Relaxed crystal structures

Y2WO6 (P2/c), relaxed in HSE06:
{"group": "P2/c", "cell": {"a": 7.61, "b": 5.326, "c": 11.345, "beta": 104.34}, "sites": [["Y", "2e", 0, 0.1816, 0.25], ["Y", "2f", 0.5, 0.2377, 0.25], ["Y", "4g", 0.298, 0.3113, 0.9221], ["W", "4g", 0.2214, 0.2469, 0.6133], ["O", "4g", 0.0082, 0.1425, 0.8876], ["O", "4g", 0.136, 0.3479, 0.4535], ["O", "4g", 0.2107, 0.4876, 0.2282], ["O", "4g", 0.285, 0.0376, 0.7711], ["O", "4g", 0.3504, 0.0216, 0.0706], ["O", "4g", 0.4369, 0.4621, 0.6038]]}

YVO4 (I41/amd), relaxed in HSE06:
{"group": "I4_1/amd", "origin": 2, "cell": {"a": 7.124, "c": 6.261}, "sites": [["Y", "4a", 0, 0.75, 0.125], ["V", "4b", 0, 0.25, 0.375], ["O", "16h", 0, 0.067, 0.202]]}
